Relaxed point defects in NbSc3C3 (Pm-3m)

Each is one defect in a periodic cell, named by the atoms that it adds and removes. Nearby atoms may have rearranged, and its site needn't be the most stable one. Unless it was free, the lattice is the bulk crystal's, which may come from another functional.

One interstitial H atom (C24HNb8Sc24), relaxed in r2SCAN with the lattice free:
57
Lattice="9.1314 0 0 0 9.1314 0 0 0 9.1314" pbc="T T T"
C 2.289 0.004 0
C 0.014 2.279 0
C 4.564 2.279 0
C 2.289 4.554 0
C 0.014 0.004 2.275
C 4.564 0.004 2.275
H 2.289 2.279 2.275
Sc 4.628 2.279 2.275
Sc 9.082 2.279 2.275
C 0.014 4.554 2.275
Sc 2.289 4.618 2.275
C 4.564 4.554 2.275
Sc 6.855 4.574 2.275
Sc 4.584 6.845 2.275
Sc 9.125 6.845 2.275
Sc 2.289 9.071 2.275
Sc 6.855 9.115 2.275
C 2.289 0.004 4.549
C 0.014 2.279 4.549
C 4.564 2.279 4.549
C 2.289 4.554 4.549
Nb 0.01 -0.001 4.554
Nb 4.568 -0.001 4.554
Sc 2.289 2.279 4.613
Sc 6.855 2.279 4.57
Nb 0.01 4.558 4.554
Nb 4.568 4.558 4.554
C 6.855 4.56 4.556
C 0.008 6.845 4.556
Sc 2.289 6.845 4.57
C 4.57 6.845 4.556
Sc 6.855 6.845 4.562
C 6.855 9.129 4.556
Sc 4.584 2.279 6.84
Sc 9.125 2.279 6.84
C 0.008 4.56 6.84
Sc 2.289 4.574 6.84
C 4.57 4.56 6.84
Sc 6.855 4.567 6.84
Sc 0.001 6.845 6.84
Sc 4.577 6.845 6.84
C 0.008 9.129 6.84
Sc 2.289 9.115 6.84
C 4.57 9.129 6.84
Sc 6.855 9.123 6.84
Nb 0.01 -0.001 9.127
Nb 4.568 -0.001 9.127
Sc 2.289 2.279 9.067
Sc 6.855 2.279 9.111
Nb 0.01 4.558 9.127
Nb 4.568 4.558 9.127
C 6.855 4.56 9.125
C 0.008 6.845 9.125
Sc 2.289 6.845 9.111
C 4.57 6.845 9.125
Sc 6.855 6.845 9.118
C 6.855 9.129 9.125
